Relaxed structures from a DFT study of the reaction As2(g) → As2* (adsorption of a growth species) on clean Si(001)-2×1, with its top layer of As

They can include metastable forms and reference structures, such as a clean host or a free molecule. Learned potentials proposed many of the starting structures, and made any amorphous part.

A slab (As16H32Si96), relaxed in r2SCAN+rVV10 with the first 64 atoms held:
144
Lattice="15.3748 0 0 0 15.3748 0 0 0 25" pbc="T T F"
H 1.922 0.789 6
H 5.766 0.789 6
H 9.609 0.789 6
H 13.453 0.789 6
H 1.922 3.055 6
H 5.766 3.055 6
H 9.609 3.055 6
H 13.453 3.055 6
H 1.922 4.633 6
H 5.766 4.633 6
H 9.609 4.633 6
H 13.453 4.633 6
H 1.922 6.899 6
H 5.766 6.899 6
H 9.609 6.899 6
H 13.453 6.899 6
H 1.922 8.476 6
H 5.766 8.476 6
H 9.609 8.476 6
H 13.453 8.476 6
H 1.922 10.742 6
H 5.766 10.742 6
H 9.609 10.742 6
H 13.453 10.742 6
H 1.922 12.32 6
H 5.766 12.32 6
H 9.609 12.32 6
H 13.453 12.32 6
H 1.922 14.586 6
H 5.766 14.586 6
H 9.609 14.586 6
H 13.453 14.586 6
Si 1.922 1.922 6.968
Si 5.766 1.922 6.968
Si 9.609 1.922 6.968
Si 13.453 1.922 6.968
Si 1.922 5.766 6.968
Si 5.766 5.766 6.968
Si 9.609 5.766 6.968
Si 13.453 5.766 6.968
Si 1.922 9.609 6.968
Si 5.766 9.609 6.968
Si 9.609 9.609 6.968
Si 13.453 9.609 6.968
Si 1.922 13.453 6.968
Si 5.766 13.453 6.968
Si 9.609 13.453 6.968
Si 13.453 13.453 6.968
Si 0 1.922 8.327
Si 3.844 1.922 8.327
Si 7.687 1.922 8.327
Si 11.531 1.922 8.327
Si 0 5.766 8.327
Si 3.844 5.766 8.327
Si 7.687 5.766 8.327
Si 11.531 5.766 8.327
Si 0 9.609 8.327
Si 3.844 9.609 8.327
Si 7.687 9.609 8.327
Si 11.531 9.609 8.327
Si 0 13.453 8.327
Si 3.844 13.453 8.327
Si 7.687 13.453 8.327
Si 11.531 13.453 8.327
Si 3.887 0 9.684
Si 7.644 0 9.684
Si 11.575 0 9.684
Si 15.332 0 9.684
Si 3.887 3.844 9.684
Si 7.644 3.844 9.684
Si 11.574 3.844 9.684
Si 15.331 3.844 9.684
Si 3.887 7.687 9.684
Si 7.644 7.687 9.684
Si 11.575 7.687 9.684
Si 15.332 7.687 9.684
Si 3.887 11.531 9.684
Si 7.644 11.531 9.684
Si 11.574 11.531 9.684
Si 15.331 11.531 9.684
Si 1.922 0 10.933
Si 9.61 0 10.933
Si 1.921 3.844 10.933
Si 9.609 3.844 10.933
Si 1.922 7.687 10.933
Si 9.61 7.687 10.933
Si 1.921 11.531 10.933
Si 9.609 11.531 10.933
Si 5.766 0 11.151
Si 13.453 0 11.151
Si 5.765 3.844 11.151
Si 13.453 3.844 11.151
Si 5.766 7.687 11.151
Si 13.453 7.687 11.151
Si 5.765 11.531 11.151
Si 13.453 11.531 11.151
Si 1.922 1.922 12.229
Si 9.609 1.922 12.229
Si 1.922 5.766 12.229
Si 9.609 5.766 12.229
Si 1.922 9.609 12.229
Si 9.609 9.609 12.229
Si 1.922 13.453 12.229
Si 9.609 13.453 12.229
Si 5.766 1.922 12.568
Si 13.453 1.922 12.568
Si 5.766 5.765 12.568
Si 13.453 5.766 12.568
Si 5.766 9.609 12.568
Si 13.453 9.609 12.568
Si 5.766 13.453 12.568
Si 13.453 13.453 12.568
Si 0.171 1.922 13.744
Si 3.672 1.922 13.744
Si 7.859 1.922 13.744
Si 11.36 1.922 13.744
Si 0.171 5.766 13.744
Si 3.672 5.765 13.744
Si 7.859 5.766 13.744
Si 11.36 5.765 13.744
Si 0.171 9.609 13.744
Si 3.672 9.609 13.744
Si 7.859 9.609 13.744
Si 11.36 9.609 13.744
Si 0.171 13.453 13.744
Si 3.672 13.453 13.744
Si 7.859 13.453 13.744
Si 11.36 13.453 13.744
As 0.645 0 15.171
As 3.201 0 15.172
As 8.332 0 15.171
As 10.888 0 15.172
As 0.644 3.844 15.172
As 3.2 3.844 15.172
As 8.331 3.844 15.172
As 10.887 3.844 15.171
As 0.645 7.687 15.171
As 3.201 7.687 15.172
As 8.332 7.687 15.171
As 10.888 7.687 15.172
As 0.643 11.531 15.172
As 3.199 11.531 15.171
As 8.331 11.531 15.172
As 10.887 11.531 15.171

A slab (As18H32Si96), relaxed in r2SCAN+rVV10 with the first 64 atoms held:
146
Lattice="15.3748 0 0 0 15.3748 0 0 0 25" pbc="T T F"
H 1.922 0.789 6
H 5.766 0.789 6
H 9.609 0.789 6
H 13.453 0.789 6
H 1.922 3.055 6
H 5.766 3.055 6
H 9.609 3.055 6
H 13.453 3.055 6
H 1.922 4.633 6
H 5.766 4.633 6
H 9.609 4.633 6
H 13.453 4.633 6
H 1.922 6.899 6
H 5.766 6.899 6
H 9.609 6.899 6
H 13.453 6.899 6
H 1.922 8.476 6
H 5.766 8.476 6
H 9.609 8.476 6
H 13.453 8.476 6
H 1.922 10.742 6
H 5.766 10.742 6
H 9.609 10.742 6
H 13.453 10.742 6
H 1.922 12.32 6
H 5.766 12.32 6
H 9.609 12.32 6
H 13.453 12.32 6
H 1.922 14.586 6
H 5.766 14.586 6
H 9.609 14.586 6
H 13.453 14.586 6
Si 1.922 1.922 6.968
Si 5.766 1.922 6.968
Si 9.609 1.922 6.968
Si 13.453 1.922 6.968
Si 1.922 5.766 6.968
Si 5.766 5.766 6.968
Si 9.609 5.766 6.968
Si 13.453 5.766 6.968
Si 1.922 9.609 6.968
Si 5.766 9.609 6.968
Si 9.609 9.609 6.968
Si 13.453 9.609 6.968
Si 1.922 13.453 6.968
Si 5.766 13.453 6.968
Si 9.609 13.453 6.968
Si 13.453 13.453 6.968
Si 0 1.922 8.327
Si 3.844 1.922 8.327
Si 7.687 1.922 8.327
Si 11.531 1.922 8.327
Si 0 5.766 8.327
Si 3.844 5.766 8.327
Si 7.687 5.766 8.327
Si 11.531 5.766 8.327
Si 0 9.609 8.327
Si 3.844 9.609 8.327
Si 7.687 9.609 8.327
Si 11.531 9.609 8.327
Si 0 13.453 8.327
Si 3.844 13.453 8.327
Si 7.687 13.453 8.327
Si 11.531 13.453 8.327
Si 3.888 0 9.684
Si 7.648 0 9.683
Si 11.58 -0.001 9.68
Si 15.34 -0.001 9.681
Si 3.887 3.843 9.685
Si 7.647 3.843 9.685
Si 11.57 3.845 9.688
Si 15.335 3.844 9.685
Si 3.879 7.691 9.679
Si 7.645 7.688 9.684
Si 11.564 7.684 9.69
Si 15.33 7.688 9.681
Si 3.887 11.531 9.684
Si 7.644 11.531 9.684
Si 11.574 11.531 9.683
Si 15.332 11.531 9.683
Si 1.927 0.006 10.938
Si 1.924 3.85 10.939
Si 9.605 3.848 10.946
Si 1.917 7.69 10.933
Si 1.922 11.534 10.933
Si 9.609 11.523 10.935
Si 9.616 15.369 10.929
Si 9.599 7.669 10.953
Si 13.455 3.844 11.149
Si 5.769 3.851 11.15
Si 5.759 7.695 11.135
Si 13.451 7.689 11.145
Si 13.453 11.53 11.149
Si 5.768 15.372 11.15
Si 13.462 15.368 11.141
Si 5.766 11.53 11.154
Si 1.933 1.93 12.239
Si 9.628 1.916 12.228
Si 1.921 5.773 12.235
Si 1.919 9.612 12.229
Si 9.605 9.601 12.235
Si 9.613 13.448 12.228
Si 1.925 13.456 12.23
Si 9.577 5.752 12.276
Si 5.77 1.921 12.561
Si 13.473 1.911 12.553
Si 5.746 5.783 12.55
Si 13.455 5.771 12.559
Si 5.762 9.607 12.569
Si 13.451 9.61 12.563
Si 5.767 13.453 12.57
Si 13.459 13.452 12.564
Si 0.177 1.926 13.748
Si 7.862 1.859 13.725
Si 11.392 1.907 13.732
Si 0.163 5.769 13.741
Si 3.681 5.784 13.747
Si 11.371 5.763 13.743
Si 0.166 9.613 13.74
Si 3.667 9.609 13.745
Si 11.362 9.603 13.743
Si 7.863 13.445 13.744
Si 11.366 13.445 13.741
Si 0.174 13.456 13.745
Si 3.675 13.452 13.747
Si 3.692 1.911 13.75
Si 7.79 5.823 13.783
Si 7.854 9.61 13.751
As 8.407 3.835 15.079
As 0.648 0.002 15.174
As 10.994 3.821 15.163
As 0.619 3.851 15.175
As 3.212 3.857 15.157
As 0.628 7.694 15.166
As 3.184 7.695 15.181
As 8.331 7.709 15.214
As 10.898 7.684 15.176
As 0.641 11.533 15.171
As 3.198 11.531 15.173
As 8.334 11.531 15.174
As 10.892 11.526 15.171
As 3.206 15.372 15.18
As 8.346 15.356 15.184
As 10.906 15.368 15.168
As 5.481 5.202 16.584
As 7.028 3.827 17.269

A slab (As18H32Si96), relaxed in r2SCAN+rVV10 with the first 64 atoms held:
146
Lattice="15.3748 0 0 0 15.3748 0 0 0 25" pbc="T T F"
H 1.922 0.789 6
H 5.766 0.789 6
H 9.609 0.789 6
H 13.453 0.789 6
H 1.922 3.055 6
H 5.766 3.055 6
H 9.609 3.055 6
H 13.453 3.055 6
H 1.922 4.633 6
H 5.766 4.633 6
H 9.609 4.633 6
H 13.453 4.633 6
H 1.922 6.899 6
H 5.766 6.899 6
H 9.609 6.899 6
H 13.453 6.899 6
H 1.922 8.476 6
H 5.766 8.476 6
H 9.609 8.476 6
H 13.453 8.476 6
H 1.922 10.742 6
H 5.766 10.742 6
H 9.609 10.742 6
H 13.453 10.742 6
H 1.922 12.32 6
H 5.766 12.32 6
H 9.609 12.32 6
H 13.453 12.32 6
H 1.922 14.586 6
H 5.766 14.586 6
H 9.609 14.586 6
H 13.453 14.586 6
Si 1.922 1.922 6.968
Si 5.766 1.922 6.968
Si 9.609 1.922 6.968
Si 13.453 1.922 6.968
Si 1.922 5.766 6.968
Si 5.766 5.766 6.968
Si 9.609 5.766 6.968
Si 13.453 5.766 6.968
Si 1.922 9.609 6.968
Si 5.766 9.609 6.968
Si 9.609 9.609 6.968
Si 13.453 9.609 6.968
Si 1.922 13.453 6.968
Si 5.766 13.453 6.968
Si 9.609 13.453 6.968
Si 13.453 13.453 6.968
Si 0 1.922 8.327
Si 3.844 1.922 8.327
Si 7.687 1.922 8.327
Si 11.531 1.922 8.327
Si 0 5.766 8.327
Si 3.844 5.766 8.327
Si 7.687 5.766 8.327
Si 11.531 5.766 8.327
Si 0 9.609 8.327
Si 3.844 9.609 8.327
Si 7.687 9.609 8.327
Si 11.531 9.609 8.327
Si 0 13.453 8.327
Si 3.844 13.453 8.327
Si 7.687 13.453 8.327
Si 11.531 13.453 8.327
Si 3.886 0 9.683
Si 7.645 0 9.684
Si 11.575 0 9.685
Si 15.331 0 9.684
Si 3.878 3.842 9.68
Si 7.638 3.842 9.679
Si 11.571 3.843 9.683
Si 15.33 3.844 9.684
Si 3.884 7.687 9.685
Si 7.649 7.689 9.689
Si 11.572 7.687 9.685
Si 15.332 7.687 9.685
Si 3.889 11.533 9.68
Si 7.655 11.528 9.689
Si 11.574 11.532 9.683
Si 15.34 11.534 9.679
Si 1.922 0.003 10.933
Si 9.602 3.838 10.929
Si 1.917 3.85 10.939
Si 1.919 7.694 10.939
Si 9.615 7.692 10.947
Si 1.927 11.533 10.933
Si 9.61 15.367 10.935
Si 9.619 11.512 10.953
Si 5.765 -0.001 11.149
Si 5.756 3.837 11.141
Si 5.764 7.687 11.149
Si 13.45 7.694 11.15
Si 5.768 11.533 11.143
Si 13.46 11.538 11.135
Si 13.453 0 11.154
Si 13.449 3.842 11.15
Si 1.918 1.925 12.23
Si 9.605 1.917 12.228
Si 1.91 5.774 12.239
Si 9.59 5.759 12.228
Si 1.923 9.617 12.235
Si 9.614 13.445 12.235
Si 1.925 13.456 12.228
Si 9.644 9.596 12.277
Si 13.473 9.627 12.55
Si 5.76 1.92 12.564
Si 13.451 1.922 12.57
Si 5.745 5.753 12.552
Si 13.448 5.765 12.562
Si 5.765 9.615 12.558
Si 5.767 13.453 12.563
Si 13.458 13.451 12.568
Si 0.169 1.922 13.748
Si 3.669 1.925 13.745
Si 7.852 1.914 13.741
Si 11.356 1.914 13.744
Si 7.824 5.75 13.731
Si 11.355 5.702 13.727
Si 3.667 5.77 13.747
Si 0.163 9.629 13.746
Si 3.682 9.612 13.74
Si 7.848 9.604 13.742
Si 7.857 13.446 13.744
Si 0.177 13.454 13.745
Si 3.678 13.456 13.74
Si 0.151 5.757 13.75
Si 11.431 9.665 13.786
Si 11.365 13.454 13.751
As 10.806 7.677 15.082
As 0.645 0.001 15.173
As 3.203 0.002 15.17
As 10.885 -0.001 15.175
As 0.637 3.843 15.18
As 3.196 3.847 15.174
As 8.312 3.836 15.168
As 10.872 3.824 15.185
As 0.632 7.702 15.158
As 3.227 7.694 15.173
As 8.218 7.663 15.162
As 0.66 11.538 15.18
As 3.215 11.537 15.166
As 8.322 11.526 15.175
As 10.888 11.553 15.213
As 8.327 15.369 15.171
As 13.724 9.055 16.569
As 12.188 7.677 17.274

A slab (As18H32Si96), relaxed in r2SCAN+rVV10 with the first 64 atoms held:
146
Lattice="15.3748 0 0 0 15.3748 0 0 0 25" pbc="T T F"
H 1.922 0.789 6
H 5.766 0.789 6
H 9.609 0.789 6
H 13.453 0.789 6
H 1.922 3.055 6
H 5.766 3.055 6
H 9.609 3.055 6
H 13.453 3.055 6
H 1.922 4.633 6
H 5.766 4.633 6
H 9.609 4.633 6
H 13.453 4.633 6
H 1.922 6.899 6
H 5.766 6.899 6
H 9.609 6.899 6
H 13.453 6.899 6
H 1.922 8.476 6
H 5.766 8.476 6
H 9.609 8.476 6
H 13.453 8.476 6
H 1.922 10.742 6
H 5.766 10.742 6
H 9.609 10.742 6
H 13.453 10.742 6
H 1.922 12.32 6
H 5.766 12.32 6
H 9.609 12.32 6
H 13.453 12.32 6
H 1.922 14.586 6
H 5.766 14.586 6
H 9.609 14.586 6
H 13.453 14.586 6
Si 1.922 1.922 6.968
Si 5.766 1.922 6.968
Si 9.609 1.922 6.968
Si 13.453 1.922 6.968
Si 1.922 5.766 6.968
Si 5.766 5.766 6.968
Si 9.609 5.766 6.968
Si 13.453 5.766 6.968
Si 1.922 9.609 6.968
Si 5.766 9.609 6.968
Si 9.609 9.609 6.968
Si 13.453 9.609 6.968
Si 1.922 13.453 6.968
Si 5.766 13.453 6.968
Si 9.609 13.453 6.968
Si 13.453 13.453 6.968
Si 0 1.922 8.327
Si 3.844 1.922 8.327
Si 7.687 1.922 8.327
Si 11.531 1.922 8.327
Si 0 5.766 8.327
Si 3.844 5.766 8.327
Si 7.687 5.766 8.327
Si 11.531 5.766 8.327
Si 0 9.609 8.327
Si 3.844 9.609 8.327
Si 7.687 9.609 8.327
Si 11.531 9.609 8.327
Si 0 13.453 8.327
Si 3.844 13.453 8.327
Si 7.687 13.453 8.327
Si 11.531 13.453 8.327
Si 3.886 0 9.684
Si 7.644 0 9.684
Si 11.573 0 9.684
Si 15.333 0 9.684
Si 3.881 3.842 9.681
Si 7.644 3.844 9.684
Si 11.566 3.844 9.684
Si 15.327 3.842 9.679
Si 3.886 7.687 9.685
Si 7.645 7.687 9.685
Si 11.571 7.686 9.685
Si 15.334 7.688 9.686
Si 3.888 11.531 9.684
Si 7.65 11.533 9.681
Si 11.579 11.533 9.679
Si 15.34 11.53 9.684
Si 9.608 0.005 10.935
Si 1.916 3.837 10.929
Si 9.603 3.853 10.944
Si 1.924 7.686 10.94
Si 9.607 7.689 10.94
Si 1.929 11.522 10.944
Si 9.616 11.537 10.929
Si 1.922 15.37 10.935
Si 13.453 0 11.149
Si 5.761 3.838 11.145
Si 13.448 3.84 11.143
Si 13.453 7.687 11.149
Si 5.771 11.536 11.145
Si 13.458 11.535 11.143
Si 5.766 0 11.152
Si 5.766 7.688 11.151
Si 1.919 1.918 12.23
Si 9.606 1.926 12.234
Si 1.908 5.758 12.227
Si 9.623 9.617 12.227
Si 1.926 13.448 12.234
Si 9.613 13.457 12.23
Si 9.596 5.775 12.252
Si 1.937 9.6 12.252
Si 5.763 1.921 12.568
Si 13.45 1.921 12.563
Si 5.753 5.757 12.557
Si 13.445 5.758 12.556
Si 5.779 9.617 12.557
Si 13.461 9.617 12.556
Si 5.769 13.453 12.568
Si 13.457 13.453 12.564
Si 0.165 1.918 13.743
Si 3.671 1.92 13.746
Si 11.362 1.925 13.746
Si 3.669 5.731 13.73
Si 0.151 5.758 13.739
Si 11.365 5.77 13.747
Si 0.166 9.604 13.748
Si 7.862 9.643 13.731
Si 11.379 9.617 13.738
Si 0.171 13.449 13.746
Si 7.862 13.454 13.745
Si 11.367 13.457 13.743
Si 7.854 1.92 13.75
Si 7.823 5.733 13.757
Si 3.709 9.642 13.757
Si 3.678 13.456 13.75
As 3.183 7.673 15.119
As 8.347 7.701 15.12
As 3.198 0.002 15.175
As 10.89 0.002 15.172
As 0.633 3.84 15.168
As 3.192 3.836 15.182
As 8.33 3.832 15.193
As 10.89 3.847 15.176
As 0.585 7.674 15.17
As 10.945 7.701 15.169
As 0.643 11.527 15.175
As 3.204 11.543 15.194
As 8.343 11.539 15.182
As 10.902 11.535 15.169
As 0.64 15.373 15.173
As 8.333 15.373 15.175
As 4.977 6.954 17.108
As 6.544 8.45 17.098

A slab (As18H32Si96), relaxed in r2SCAN+rVV10 with the first 64 atoms held:
146
Lattice="15.3748 0 0 0 15.3748 0 0 0 25" pbc="T T F"
H 1.922 0.789 6
H 5.766 0.789 6
H 9.609 0.789 6
H 13.453 0.789 6
H 1.922 3.055 6
H 5.766 3.055 6
H 9.609 3.055 6
H 13.453 3.055 6
H 1.922 4.633 6
H 5.766 4.633 6
H 9.609 4.633 6
H 13.453 4.633 6
H 1.922 6.899 6
H 5.766 6.899 6
H 9.609 6.899 6
H 13.453 6.899 6
H 1.922 8.476 6
H 5.766 8.476 6
H 9.609 8.476 6
H 13.453 8.476 6
H 1.922 10.742 6
H 5.766 10.742 6
H 9.609 10.742 6
H 13.453 10.742 6
H 1.922 12.32 6
H 5.766 12.32 6
H 9.609 12.32 6
H 13.453 12.32 6
H 1.922 14.586 6
H 5.766 14.586 6
H 9.609 14.586 6
H 13.453 14.586 6
Si 1.922 1.922 6.968
Si 5.766 1.922 6.968
Si 9.609 1.922 6.968
Si 13.453 1.922 6.968
Si 1.922 5.766 6.968
Si 5.766 5.766 6.968
Si 9.609 5.766 6.968
Si 13.453 5.766 6.968
Si 1.922 9.609 6.968
Si 5.766 9.609 6.968
Si 9.609 9.609 6.968
Si 13.453 9.609 6.968
Si 1.922 13.453 6.968
Si 5.766 13.453 6.968
Si 9.609 13.453 6.968
Si 13.453 13.453 6.968
Si 0 1.922 8.327
Si 3.844 1.922 8.327
Si 7.687 1.922 8.327
Si 11.531 1.922 8.327
Si 0 5.766 8.327
Si 3.844 5.766 8.327
Si 7.687 5.766 8.327
Si 11.531 5.766 8.327
Si 0 9.609 8.327
Si 3.844 9.609 8.327
Si 7.687 9.609 8.327
Si 11.531 9.609 8.327
Si 0 13.453 8.327
Si 3.844 13.453 8.327
Si 7.687 13.453 8.327
Si 11.531 13.453 8.327
Si 3.888 0 9.684
Si 7.647 0 9.683
Si 11.579 -0.001 9.68
Si 15.339 -0.001 9.681
Si 3.887 3.843 9.685
Si 7.647 3.843 9.685
Si 11.57 3.845 9.689
Si 15.335 3.844 9.685
Si 3.879 7.69 9.679
Si 7.645 7.688 9.683
Si 11.565 7.685 9.689
Si 15.33 7.689 9.681
Si 3.887 11.531 9.684
Si 7.644 11.531 9.685
Si 11.574 11.531 9.684
Si 15.332 11.531 9.683
Si 1.927 0.006 10.938
Si 1.924 3.85 10.939
Si 9.605 3.847 10.946
Si 1.917 7.69 10.933
Si 1.922 11.534 10.933
Si 9.609 11.524 10.935
Si 9.615 15.369 10.93
Si 9.6 7.67 10.952
Si 13.455 3.843 11.149
Si 5.759 7.695 11.135
Si 13.451 7.69 11.144
Si 13.453 11.53 11.149
Si 5.768 15.372 11.149
Si 13.461 15.368 11.141
Si 5.769 3.85 11.15
Si 5.766 11.53 11.154
Si 1.932 1.929 12.239
Si 9.628 1.916 12.23
Si 1.921 5.773 12.235
Si 1.919 9.612 12.229
Si 9.606 9.601 12.235
Si 9.613 13.448 12.229
Si 1.925 13.456 12.23
Si 9.579 5.753 12.274
Si 5.769 1.92 12.561
Si 13.472 1.91 12.553
Si 5.747 5.783 12.55
Si 13.455 5.772 12.558
Si 5.761 9.607 12.568
Si 13.452 9.609 12.564
Si 5.767 13.453 12.57
Si 13.459 13.451 12.565
Si 0.176 1.926 13.748
Si 7.86 1.858 13.727
Si 11.392 1.907 13.733
Si 0.164 5.768 13.741
Si 3.681 5.785 13.746
Si 11.372 5.762 13.742
Si 0.166 9.612 13.741
Si 3.668 9.609 13.745
Si 11.362 9.603 13.744
Si 7.862 13.445 13.745
Si 11.366 13.445 13.741
Si 0.174 13.455 13.745
Si 3.674 13.452 13.748
Si 3.691 1.911 13.75
Si 7.793 5.823 13.781
Si 7.854 9.61 13.751
As 8.408 3.836 15.077
As 0.646 0.002 15.174
As 0.617 3.85 15.174
As 10.995 3.822 15.163
As 3.211 3.858 15.154
As 0.629 7.693 15.167
As 3.186 7.695 15.181
As 8.331 7.709 15.213
As 10.897 7.683 15.176
As 0.641 11.533 15.171
As 3.198 11.531 15.173
As 8.334 11.53 15.175
As 10.892 11.526 15.172
As 3.205 15.371 15.18
As 8.346 15.355 15.186
As 10.906 15.368 15.169
As 5.481 5.182 16.59
As 7.046 3.827 17.279

A slab (As18H32Si96), relaxed in r2SCAN+rVV10 with the first 64 atoms held:
146
Lattice="15.3748 0 0 0 15.3748 0 0 0 25" pbc="T T F"
H 1.922 0.789 6
H 5.766 0.789 6
H 9.609 0.789 6
H 13.453 0.789 6
H 1.922 3.055 6
H 5.766 3.055 6
H 9.609 3.055 6
H 13.453 3.055 6
H 1.922 4.633 6
H 5.766 4.633 6
H 9.609 4.633 6
H 13.453 4.633 6
H 1.922 6.899 6
H 5.766 6.899 6
H 9.609 6.899 6
H 13.453 6.899 6
H 1.922 8.476 6
H 5.766 8.476 6
H 9.609 8.476 6
H 13.453 8.476 6
H 1.922 10.742 6
H 5.766 10.742 6
H 9.609 10.742 6
H 13.453 10.742 6
H 1.922 12.32 6
H 5.766 12.32 6
H 9.609 12.32 6
H 13.453 12.32 6
H 1.922 14.586 6
H 5.766 14.586 6
H 9.609 14.586 6
H 13.453 14.586 6
Si 1.922 1.922 6.968
Si 5.766 1.922 6.968
Si 9.609 1.922 6.968
Si 13.453 1.922 6.968
Si 1.922 5.766 6.968
Si 5.766 5.766 6.968
Si 9.609 5.766 6.968
Si 13.453 5.766 6.968
Si 1.922 9.609 6.968
Si 5.766 9.609 6.968
Si 9.609 9.609 6.968
Si 13.453 9.609 6.968
Si 1.922 13.453 6.968
Si 5.766 13.453 6.968
Si 9.609 13.453 6.968
Si 13.453 13.453 6.968
Si 0 1.922 8.327
Si 3.844 1.922 8.327
Si 7.687 1.922 8.327
Si 11.531 1.922 8.327
Si 0 5.766 8.327
Si 3.844 5.766 8.327
Si 7.687 5.766 8.327
Si 11.531 5.766 8.327
Si 0 9.609 8.327
Si 3.844 9.609 8.327
Si 7.687 9.609 8.327
Si 11.531 9.609 8.327
Si 0 13.453 8.327
Si 3.844 13.453 8.327
Si 7.687 13.453 8.327
Si 11.531 13.453 8.327
Si 3.886 0 9.683
Si 7.641 -0.001 9.684
Si 11.569 -0.001 9.681
Si 15.328 0 9.68
Si 3.884 3.843 9.685
Si 7.658 3.838 9.675
Si 11.582 3.843 9.681
Si 15.357 3.85 9.698
Si 3.881 7.688 9.688
Si 7.643 7.689 9.686
Si 11.575 7.688 9.683
Si 15.349 7.684 9.696
Si 3.882 11.531 9.683
Si 7.637 11.53 9.685
Si 11.559 11.533 9.678
Si 15.318 11.534 9.674
Si 1.918 0.011 10.928
Si 9.618 3.84 10.931
Si 9.609 7.684 10.935
Si 1.908 11.542 10.919
Si 9.599 11.527 10.937
Si 9.606 15.372 10.933
Si 1.944 3.886 10.978
Si 1.936 7.661 10.972
Si 13.448 0.002 11.143
Si 5.778 3.825 11.122
Si 13.463 3.845 11.143
Si 13.456 7.689 11.145
Si 13.435 11.543 11.134
Si 5.759 7.673 11.15
Si 5.756 11.525 11.156
Si 5.763 15.372 11.154
Si 1.921 1.932 12.228
Si 9.61 1.919 12.228
Si 9.629 5.761 12.229
Si 1.885 9.622 12.213
Si 9.589 9.604 12.235
Si 1.91 13.461 12.222
Si 9.6 13.45 12.23
Si 2.047 5.778 12.344
Si 5.797 5.727 12.53
Si 13.417 9.628 12.541
Si 5.768 1.92 12.569
Si 13.449 1.92 12.556
Si 13.467 5.764 12.557
Si 5.754 9.599 12.576
Si 5.76 13.449 12.571
Si 13.439 13.458 12.559
Si 0.161 1.926 13.733
Si 3.668 1.893 13.746
Si 7.862 1.921 13.746
Si 11.364 1.917 13.737
Si 0.183 5.775 13.724
Si 7.871 5.75 13.732
Si 11.381 5.762 13.74
Si 0.118 9.65 13.715
Si 11.344 9.608 13.741
Si 3.637 9.723 13.724
Si 0.155 13.471 13.733
Si 3.66 13.466 13.738
Si 7.853 13.451 13.749
Si 11.351 13.45 13.743
Si 7.842 9.602 13.759
Si 3.867 5.69 13.935
As 2.998 7.737 15.022
As 0.631 0.008 15.167
As 8.331 -0.001 15.173
As 0.593 3.84 15.169
As 3.146 3.755 15.223
As 8.356 3.84 15.174
As 10.911 3.837 15.162
As 0.459 7.75 15.163
As 8.331 7.667 15.176
As 10.902 7.681 15.166
As 8.324 11.529 15.178
As 10.881 11.528 15.172
As 0.604 11.553 15.162
As 3.164 11.576 15.189
As 3.19 15.364 15.173
As 10.888 15.373 15.17
As 5.465 5.949 16.186
As 4.299 7.578 17.134
